Relaxed structures from a DFT study of As on C's site at the antiphase boundary on (110) in SiC (F-43m)

They can include metastable forms and reference structures, such as a clean host or a free molecule. Learned potentials proposed many of the starting structures, and made any amorphous part.

A guest at one site (AsC175Si176, charge +1), relaxed in r2SCAN:
352
Lattice="6.1609 -8.7129 0 6.1609 8.7129 0 0 0 34.0665" pbc="T T T"
As 6.161 -5.236 0.682
Si 1.542 -1.98 0.671
Si 4.624 -1.97 0.672
Si 7.697 -1.97 0.672
Si 10.78 -1.98 0.671
C 3.085 -0.891 0.678
C 6.161 -0.888 0.678
C 9.237 -0.891 0.678
Si 1.784 2.203 0.67
Si 10.538 2.203 0.67
Si 4.659 2.373 0.671
Si 7.662 2.373 0.671
C 3.139 3.47 0.678
C 6.161 3.476 0.678
C 9.182 3.47 0.678
C 6.161 7.825 0.678
Si 6.161 -8.527 2.231
Si 3.069 -4.152 2.242
Si 9.253 -4.152 2.242
C 4.59 -3.018 2.248
C 7.731 -3.018 2.248
Si 6.161 0.197 2.236
C 1.572 1.248 2.244
C 10.75 1.248 2.244
C 4.626 1.287 2.213
C 7.696 1.287 2.213
Si 6.161 4.563 2.231
C 4.622 5.654 2.212
C 7.7 5.654 2.212
Si 3.105 0.17 2.256
Si 9.217 0.17 2.256
Si 6.161 -3.98 2.49
Si 4.609 -6.331 3.767
Si 7.712 -6.331 3.767
Si 1.538 -1.976 3.759
Si 10.784 -1.976 3.759
Si 4.603 -1.948 3.792
Si 7.718 -1.948 3.792
C 3.076 -0.886 3.813
C 6.161 -0.883 3.797
C 9.246 -0.886 3.813
Si 4.624 2.38 3.753
Si 7.697 2.38 3.753
C 3.083 3.47 3.785
C 6.161 3.47 3.781
C 9.239 3.47 3.785
C 6.161 7.826 3.788
C 6.161 -5.242 3.859
Si 6.161 -8.502 5.347
C 4.622 -3.066 5.281
C 7.7 -3.066 5.281
C 1.537 1.295 5.273
C 4.619 1.295 5.266
C 7.702 1.295 5.266
C 10.785 1.295 5.273
Si 6.161 4.564 5.344
C 4.621 5.646 5.265
C 7.7 5.646 5.265
Si 3.079 -4.146 5.35
Si 6.161 -4.147 5.407
Si 9.243 -4.146 5.35
Si 3.077 0.218 5.359
Si 6.161 0.217 5.352
Si 9.245 0.218 5.359
Si 4.62 -6.338 6.805
Si 7.702 -6.338 6.805
Si 1.54 -1.983 6.796
Si 4.62 -1.978 6.808
Si 7.702 -1.978 6.808
Si 10.782 -1.983 6.796
Si 4.621 2.375 6.797
Si 7.701 2.375 6.797
C 3.079 -0.885 6.927
C 6.161 -0.884 6.924
C 9.243 -0.885 6.927
C 3.081 3.469 6.922
C 6.161 3.468 6.92
C 9.241 3.469 6.922
C 6.161 7.825 6.92
C 6.161 -5.245 6.956
C 6.161 -4.555 8.428
C 3.08 -0.2 8.411
C 6.161 -0.198 8.409
C 9.241 -0.2 8.411
C 3.08 4.157 8.407
C 6.161 4.157 8.405
C 9.242 4.157 8.407
C 6.161 8.513 8.405
Si 1.541 0.891 8.546
Si 4.62 0.893 8.543
Si 7.701 0.893 8.543
Si 10.781 0.891 8.546
Si 4.621 5.249 8.541
Si 7.701 5.249 8.541
Si 4.621 -3.463 8.551
Si 7.701 -3.463 8.551
Si 6.161 -5.657 10.001
Si 3.08 -1.3 9.993
Si 6.161 -1.299 9.993
Si 9.242 -1.3 9.993
Si 3.08 3.057 9.991
Si 6.161 3.057 9.989
Si 9.242 3.057 9.991
Si 6.161 7.412 9.99
C 4.62 -2.379 10.065
C 7.702 -2.379 10.065
C 1.54 1.975 10.062
C 4.62 1.976 10.06
C 7.701 1.976 10.06
C 10.782 1.975 10.062
C 4.621 6.332 10.059
C 7.701 6.332 10.059
C 6.161 -4.559 11.542
C 3.08 -0.202 11.537
C 6.161 -0.202 11.537
C 9.241 -0.202 11.537
C 3.08 4.154 11.536
C 6.161 4.154 11.535
C 9.241 4.154 11.536
C 6.161 8.51 11.535
Si 4.621 -3.473 11.579
Si 7.701 -3.473 11.579
Si 1.54 0.883 11.577
Si 4.62 0.884 11.576
Si 7.701 0.884 11.576
Si 10.781 0.883 11.577
Si 4.621 5.24 11.575
Si 7.701 5.24 11.575
Si 6.161 -5.653 13.093
C 4.621 -2.383 13.105
C 7.701 -2.383 13.105
Si 3.08 -1.296 13.09
Si 6.161 -1.296 13.09
Si 9.241 -1.296 13.09
C 1.54 1.973 13.104
C 4.62 1.973 13.103
C 7.701 1.973 13.103
C 10.782 1.973 13.104
Si 3.08 3.06 13.09
Si 6.161 3.06 13.089
Si 9.241 3.06 13.09
C 4.62 6.329 13.102
C 7.701 6.329 13.102
Si 6.161 7.416 13.089
C 6.161 -4.561 14.63
Si 4.621 -3.472 14.638
Si 7.701 -3.472 14.638
C 3.08 -0.204 14.628
C 6.161 -0.204 14.628
C 9.241 -0.204 14.628
Si 1.54 0.884 14.637
Si 4.621 0.884 14.637
Si 7.701 0.884 14.637
Si 10.781 0.884 14.637
C 3.08 4.152 14.628
C 6.161 4.152 14.628
C 9.241 4.152 14.628
Si 4.621 5.241 14.637
Si 7.701 5.241 14.637
C 6.161 8.508 14.628
Si 6.161 -5.652 16.172
C 4.621 -2.383 16.17
C 7.701 -2.383 16.17
Si 3.08 -1.295 16.171
Si 6.161 -1.295 16.171
Si 9.241 -1.295 16.171
C 1.54 1.973 16.17
C 4.621 1.974 16.17
C 7.701 1.974 16.17
C 10.782 1.973 16.17
Si 3.08 3.061 16.171
Si 6.161 3.061 16.171
Si 9.241 3.061 16.171
C 4.621 6.33 16.17
C 7.701 6.33 16.17
Si 6.161 7.417 16.171
C 6.161 -4.561 17.712
Si 4.621 -3.472 17.705
Si 7.701 -3.472 17.705
C 3.08 -0.204 17.712
C 6.161 -0.204 17.712
C 9.241 -0.204 17.712
Si 1.54 0.884 17.705
Si 4.621 0.884 17.705
Si 7.701 0.884 17.705
Si 10.782 0.884 17.705
C 3.08 4.152 17.712
C 6.161 4.152 17.712
C 9.241 4.152 17.712
Si 4.621 5.241 17.705
Si 7.701 5.241 17.705
C 6.161 8.508 17.712
C 4.621 -2.383 19.236
C 7.701 -2.383 19.236
C 1.54 1.973 19.236
C 4.621 1.973 19.237
C 7.701 1.973 19.237
C 10.782 1.973 19.236
C 4.621 6.33 19.237
C 7.701 6.33 19.237
Si 6.161 -5.653 19.251
Si 3.08 -1.296 19.252
Si 6.161 -1.296 19.252
Si 9.241 -1.296 19.252
Si 3.08 3.06 19.252
Si 6.161 3.06 19.252
Si 9.241 3.06 19.252
Si 6.161 7.416 19.252
C 6.161 -4.559 20.802
Si 4.621 -3.473 20.765
Si 7.701 -3.473 20.765
C 3.08 -0.202 20.803
C 6.161 -0.202 20.803
C 9.241 -0.202 20.803
Si 1.54 0.883 20.765
Si 4.621 0.884 20.766
Si 7.701 0.884 20.766
Si 10.782 0.883 20.765
C 3.08 4.154 20.803
C 6.161 4.154 20.804
C 9.241 4.154 20.803
Si 4.621 5.24 20.766
Si 7.701 5.24 20.766
C 6.161 8.51 20.804
Si 6.161 -5.656 22.347
C 4.62 -2.38 22.277
C 7.701 -2.38 22.277
Si 3.08 -1.3 22.349
Si 6.161 -1.299 22.349
Si 9.241 -1.3 22.349
C 1.54 1.976 22.278
C 4.621 1.976 22.279
C 7.701 1.976 22.279
C 10.782 1.976 22.278
Si 3.08 3.057 22.35
Si 9.241 3.057 22.35
C 4.621 6.332 22.279
C 7.701 6.332 22.279
Si 6.161 3.057 22.351
Si 6.161 7.413 22.351
Si 4.621 -3.464 23.794
Si 7.701 -3.464 23.794
Si 1.54 0.892 23.796
Si 4.621 0.893 23.797
Si 7.701 0.893 23.797
Si 10.782 0.892 23.796
Si 4.62 5.249 23.798
Si 7.701 5.249 23.798
C 6.161 -4.556 23.924
C 3.08 -0.199 23.93
C 6.161 -0.199 23.93
C 9.241 -0.199 23.93
C 3.08 4.157 23.931
C 6.161 4.157 23.932
C 9.242 4.157 23.931
C 6.161 8.513 23.932
C 6.161 -5.243 25.405
C 3.08 -0.887 25.413
C 6.161 -0.886 25.414
C 9.241 -0.887 25.413
C 3.081 3.469 25.416
C 6.161 3.469 25.417
C 9.241 3.469 25.416
C 6.161 7.824 25.416
Si 4.62 -6.337 25.538
Si 7.701 -6.337 25.538
Si 1.54 -1.982 25.542
Si 4.621 -1.98 25.536
Si 7.701 -1.98 25.537
Si 10.781 -1.982 25.542
Si 4.621 2.376 25.542
Si 7.701 2.376 25.542
Si 6.161 -8.502 26.988
Si 3.08 -4.143 26.988
Si 6.161 -4.142 26.97
Si 9.242 -4.143 26.988
Si 3.08 0.212 26.985
Si 6.161 0.214 26.987
Si 9.241 0.212 26.985
Si 6.161 4.569 26.991
C 4.62 -3.062 27.062
C 7.701 -3.062 27.062
C 1.54 1.291 27.065
C 4.62 1.294 27.069
C 7.702 1.294 27.069
C 10.781 1.291 27.065
C 4.621 5.65 27.07
C 7.701 5.65 27.07
C 6.161 -5.244 28.513
C 3.079 -0.883 28.541
C 6.161 -0.883 28.543
C 9.243 -0.883 28.541
C 3.08 3.471 28.545
C 6.161 3.472 28.548
C 9.242 3.471 28.545
C 6.161 7.828 28.548
Si 4.62 -6.328 28.567
Si 7.701 -6.328 28.567
Si 1.54 -1.972 28.577
Si 4.619 -1.968 28.566
Si 7.702 -1.968 28.566
Si 10.782 -1.972 28.577
Si 4.621 2.386 28.576
Si 7.701 2.386 28.576
Si 6.161 -4.15 30.035
Si 6.161 -8.505 30.092
Si 3.079 -4.15 30.089
Si 9.243 -4.15 30.089
C 4.622 -3.063 30.101
C 7.7 -3.063 30.101
Si 3.077 0.214 30.081
Si 6.161 0.213 30.087
Si 9.245 0.214 30.081
C 1.537 1.299 30.109
C 4.62 1.298 30.115
C 7.702 1.298 30.115
C 10.784 1.299 30.109
Si 6.161 4.561 30.095
C 4.621 5.649 30.116
C 7.7 5.649 30.116
Si 4.609 -6.333 31.636
Si 7.712 -6.333 31.636
C 6.161 -5.241 31.578
Si 1.538 -1.977 31.644
Si 10.784 -1.977 31.644
Si 4.604 -1.95 31.61
Si 7.718 -1.95 31.61
C 3.076 -0.885 31.619
C 6.161 -0.882 31.635
C 9.246 -0.885 31.619
Si 4.624 2.378 31.649
Si 7.697 2.378 31.649
C 3.083 3.471 31.646
C 6.161 3.472 31.65
C 9.239 3.471 31.646
C 6.161 7.827 31.643
Si 6.161 -3.982 32.94
Si 6.161 -8.528 33.192
Si 3.069 -4.153 33.181
Si 9.253 -4.153 33.181
C 4.59 -3.019 33.159
C 7.732 -3.019 33.159
Si 3.105 0.168 33.167
Si 6.161 0.196 33.186
Si 9.216 0.168 33.167
C 1.571 1.247 33.163
C 10.75 1.247 33.163
C 4.626 1.286 33.194
C 7.696 1.286 33.194
Si 6.161 4.561 33.191
C 4.622 5.654 33.194
C 7.7 5.654 33.194

A guest at one site (AsC175Si176, charge +1), relaxed in r2SCAN:
352
Lattice="6.1609 -8.7129 0 6.1609 8.7129 0 0 0 34.0665" pbc="T T T"
Si 4.621 -6.33 0.668
Si 7.701 -6.33 0.667
C 6.161 -5.241 0.676
Si 1.54 -1.974 0.668
Si 4.621 -1.973 0.668
Si 7.701 -1.973 0.668
Si 10.782 -1.973 0.668
C 3.081 -0.885 0.676
C 6.161 -0.885 0.676
C 9.242 -0.885 0.676
Si 4.621 2.383 0.668
Si 7.701 2.383 0.669
C 3.081 3.472 0.676
C 6.161 3.471 0.676
C 9.242 3.471 0.676
C 6.161 7.828 0.676
Si 6.161 -8.506 2.215
Si 3.081 -4.149 2.216
Si 6.161 -4.149 2.215
Si 9.242 -4.149 2.215
C 4.621 -3.062 2.201
C 7.701 -3.062 2.202
Si 3.08 0.207 2.215
Si 6.161 0.207 2.216
Si 9.242 0.207 2.216
C 1.54 1.294 2.199
C 4.621 1.294 2.201
C 7.701 1.294 2.202
C 10.782 1.294 2.201
Si 6.161 4.564 2.216
C 4.621 5.651 2.201
C 7.701 5.65 2.201
Si 4.621 -6.329 3.729
Si 7.701 -6.329 3.725
Si 1.54 -1.973 3.728
Si 4.621 -1.973 3.728
Si 7.701 -1.972 3.73
Si 10.782 -1.973 3.728
Si 4.621 2.384 3.729
Si 7.701 2.384 3.73
C 6.161 -5.243 3.767
C 3.081 -0.887 3.767
C 6.161 -0.886 3.769
C 9.242 -0.886 3.769
C 3.08 3.47 3.767
C 6.161 3.469 3.768
C 9.242 3.469 3.768
C 6.161 7.826 3.767
C 4.621 -3.065 5.242
C 7.701 -3.064 5.244
C 1.54 1.292 5.237
C 4.621 1.292 5.243
C 7.701 1.292 5.245
C 10.782 1.292 5.243
C 4.621 5.648 5.242
C 7.701 5.647 5.242
Si 6.161 -8.502 5.311
Si 3.081 -4.146 5.314
Si 6.161 -4.145 5.313
Si 9.241 -4.145 5.313
Si 3.08 0.211 5.311
Si 6.161 0.211 5.315
Si 9.242 0.211 5.315
Si 6.161 4.567 5.314
Si 4.621 -6.338 6.761
Si 7.701 -6.338 6.752
Si 1.54 -1.983 6.759
Si 4.621 -1.982 6.759
Si 7.701 -1.981 6.762
Si 10.782 -1.982 6.759
Si 4.621 2.375 6.761
Si 7.701 2.374 6.763
C 6.161 -5.246 6.894
C 3.081 -0.891 6.891
C 6.161 -0.889 6.897
C 9.242 -0.889 6.897
C 3.08 3.467 6.894
C 6.161 3.466 6.897
C 9.242 3.466 6.897
C 6.161 7.822 6.891
C 6.16 -4.556 8.377
C 3.081 -0.204 8.374
C 6.161 -0.202 8.383
C 9.241 -0.202 8.383
C 3.081 4.157 8.377
C 6.161 4.154 8.381
C 9.242 4.154 8.381
C 6.16 8.509 8.374
Si 4.62 -3.464 8.502
Si 7.701 -3.462 8.506
Si 1.54 0.888 8.484
Si 4.621 0.892 8.505
Si 7.701 0.893 8.508
Si 10.781 0.892 8.505
Si 4.622 5.249 8.502
Si 7.701 5.247 8.504
Si 6.16 -5.656 9.945
Si 3.082 -1.305 9.944
Si 3.081 3.056 9.945
Si 6.16 7.408 9.944
C 4.622 -2.384 10.031
C 7.701 -2.382 10.037
Si 6.162 -1.3 9.955
Si 9.241 -1.3 9.955
C 1.54 1.979 10
C 4.62 1.975 10.034
C 7.701 1.974 10.038
C 10.782 1.975 10.034
Si 6.161 3.054 9.954
Si 9.241 3.054 9.954
C 4.619 6.329 10.031
C 7.701 6.329 10.032
C 6.164 -4.564 11.507
Si 4.624 -3.48 11.532
Si 7.701 -3.473 11.543
C 3.08 -0.202 11.498
C 6.162 -0.202 11.514
C 9.241 -0.202 11.515
Si 1.54 0.885 11.484
Si 4.623 0.884 11.54
Si 7.701 0.886 11.546
Si 10.78 0.884 11.54
C 3.078 4.149 11.507
C 6.16 4.15 11.513
C 9.243 4.15 11.513
Si 4.617 5.233 11.532
Si 7.701 5.234 11.538
C 6.162 8.51 11.498
Si 3.097 -1.32 13.025
C 1.54 1.973 13.017
Si 6.144 7.393 13.025
Si 6.15 -5.65 13.051
C 4.625 -2.383 13.059
C 7.701 -2.383 13.083
Si 6.163 -1.293 13.06
Si 9.239 -1.293 13.06
C 4.623 1.973 13.085
C 7.701 1.973 13.09
C 10.78 1.973 13.085
Si 3.092 3.063 13.051
Si 6.165 3.064 13.065
Si 9.238 3.064 13.065
C 4.617 6.329 13.059
C 7.701 6.327 13.075
Si 1.54 0.714 14.371
C 6.13 -4.515 14.586
Si 7.701 -3.451 14.622
Si 4.596 -3.434 14.598
C 3.112 -0.248 14.58
C 6.163 -0.208 14.617
C 9.24 -0.207 14.617
Si 4.632 0.887 14.611
Si 7.701 0.885 14.621
Si 10.77 0.887 14.611
C 3.112 4.198 14.586
C 6.166 4.16 14.617
C 9.236 4.16 14.617
Si 4.646 5.278 14.598
Si 7.701 5.251 14.616
C 6.13 8.464 14.58
Si 5.916 -5.471 16.168
C 4.617 -2.377 16.168
C 7.701 -2.38 16.168
Si 3.077 -1.3 16.168
Si 6.16 -1.289 16.168
Si 9.243 -1.289 16.168
As 1.54 1.971 16.168
C 4.68 1.974 16.168
C 7.701 1.969 16.168
C 10.722 1.974 16.168
Si 6.2 3.071 16.168
Si 9.203 3.071 16.168
Si 3.325 3.241 16.168
C 4.625 6.336 16.168
C 7.701 6.333 16.168
Si 6.164 7.413 16.168
C 6.13 -4.515 17.749
Si 7.701 -3.452 17.714
Si 4.596 -3.434 17.738
C 6.163 -0.208 17.718
C 9.24 -0.208 17.718
Si 4.632 0.887 17.724
Si 7.701 0.885 17.714
Si 10.77 0.887 17.725
C 3.112 4.198 17.749
C 6.166 4.16 17.719
C 9.236 4.16 17.719
Si 4.646 5.278 17.738
Si 7.701 5.251 17.719
C 3.112 -0.248 17.755
C 6.13 8.464 17.755
Si 1.54 0.714 17.965
C 7.701 1.973 19.246
Si 6.15 -5.65 19.284
C 4.625 -2.383 19.277
C 7.701 -2.383 19.252
Si 3.097 -1.32 19.31
Si 6.163 -1.293 19.276
Si 9.239 -1.293 19.276
C 1.54 1.973 19.319
C 4.623 1.973 19.251
C 10.78 1.973 19.251
Si 3.092 3.063 19.284
Si 6.165 3.064 19.271
Si 9.238 3.064 19.271
C 4.617 6.329 19.277
C 7.701 6.327 19.261
Si 6.144 7.393 19.31
C 6.164 -4.564 20.829
Si 4.624 -3.48 20.803
Si 7.701 -3.474 20.793
C 3.08 -0.203 20.838
C 6.162 -0.202 20.821
C 9.241 -0.202 20.821
Si 4.623 0.884 20.796
Si 7.701 0.886 20.789
Si 10.78 0.884 20.796
C 3.078 4.149 20.829
C 6.16 4.15 20.822
C 9.243 4.15 20.822
Si 4.617 5.233 20.803
Si 7.701 5.234 20.798
C 6.162 8.51 20.838
Si 1.54 0.885 20.851
C 4.622 -2.384 22.305
C 7.701 -2.382 22.299
C 1.54 1.979 22.336
C 4.62 1.975 22.302
C 7.701 1.974 22.298
C 10.782 1.975 22.302
C 4.619 6.329 22.305
C 7.701 6.329 22.303
Si 6.16 -5.657 22.391
Si 3.082 -1.305 22.392
Si 6.162 -1.3 22.38
Si 9.241 -1.3 22.38
Si 3.081 3.056 22.391
Si 6.161 3.054 22.381
Si 9.241 3.054 22.381
Si 6.16 7.408 22.392
Si 4.62 -3.464 23.834
Si 7.701 -3.462 23.83
Si 4.621 0.892 23.831
Si 7.701 0.893 23.828
Si 10.781 0.892 23.831
Si 4.621 5.249 23.834
Si 7.701 5.247 23.832
Si 1.54 0.888 23.851
C 6.16 -4.556 23.959
C 3.081 -0.204 23.961
C 6.161 -0.202 23.953
C 9.241 -0.202 23.953
C 3.081 4.157 23.959
C 6.161 4.154 23.954
C 9.242 4.154 23.954
C 6.16 8.509 23.961
C 6.161 -5.246 25.441
C 3.081 -0.891 25.445
C 6.161 -0.889 25.438
C 9.242 -0.889 25.438
C 3.08 3.467 25.441
C 6.161 3.466 25.439
C 9.242 3.466 25.439
C 6.161 7.822 25.445
Si 4.621 -6.338 25.575
Si 7.701 -6.338 25.583
Si 1.54 -1.983 25.577
Si 4.621 -1.982 25.577
Si 7.701 -1.981 25.574
Si 10.782 -1.982 25.577
Si 4.621 2.375 25.575
Si 7.701 2.374 25.573
Si 6.161 -8.502 27.025
Si 3.081 -4.146 27.022
Si 6.161 -4.145 27.023
Si 9.241 -4.145 27.023
Si 3.08 0.211 27.025
Si 6.161 0.211 27.021
Si 9.242 0.211 27.021
Si 6.161 4.567 27.022
C 4.621 -3.065 27.093
C 7.701 -3.064 27.091
C 1.54 1.291 27.099
C 4.621 1.292 27.092
C 7.701 1.292 27.091
C 10.782 1.292 27.092
C 4.621 5.648 27.093
C 7.701 5.647 27.093
Si 4.621 -6.329 28.607
Si 7.701 -6.329 28.61
C 6.161 -5.243 28.568
Si 1.54 -1.973 28.607
Si 4.621 -1.973 28.607
Si 7.701 -1.972 28.606
Si 10.782 -1.973 28.607
C 3.081 -0.887 28.569
C 6.161 -0.886 28.567
C 9.242 -0.886 28.567
Si 4.621 2.384 28.606
Si 7.701 2.384 28.606
C 3.08 3.47 28.568
C 6.161 3.469 28.567
C 9.242 3.469 28.567
C 6.161 7.826 28.569
Si 6.161 -8.506 30.121
Si 3.081 -4.149 30.12
Si 6.161 -4.149 30.12
Si 9.242 -4.149 30.12
C 4.621 -3.062 30.135
C 7.701 -3.062 30.134
Si 3.08 0.207 30.121
Si 6.161 0.207 30.119
Si 9.242 0.207 30.119
C 1.54 1.294 30.136
C 4.621 1.294 30.134
C 7.701 1.294 30.134
C 10.782 1.294 30.134
Si 6.161 4.563 30.12
C 4.621 5.651 30.135
C 7.701 5.65 30.135
Si 4.621 -6.33 31.667
Si 7.701 -6.33 31.668
C 6.161 -5.241 31.66
Si 1.54 -1.974 31.667
Si 4.621 -1.973 31.667
Si 7.701 -1.973 31.667
Si 10.782 -1.973 31.667
C 3.081 -0.885 31.66
C 6.161 -0.885 31.659
C 9.242 -0.885 31.659
Si 4.621 2.383 31.667
Si 7.701 2.383 31.667
C 3.081 3.472 31.66
C 6.161 3.471 31.659
C 9.242 3.471 31.659
C 6.161 7.828 31.66
Si 6.161 -8.507 33.201
Si 3.081 -4.15 33.201
Si 6.161 -4.15 33.201
Si 9.242 -4.15 33.201
C 4.621 -3.062 33.201
C 7.701 -3.062 33.201
Si 3.08 0.206 33.201
Si 6.161 0.206 33.201
Si 9.242 0.206 33.201
C 1.54 1.294 33.201
C 4.621 1.294 33.201
C 7.701 1.294 33.201
C 10.782 1.294 33.201
Si 6.161 4.563 33.201
C 4.621 5.65 33.201
C 7.701 5.65 33.201
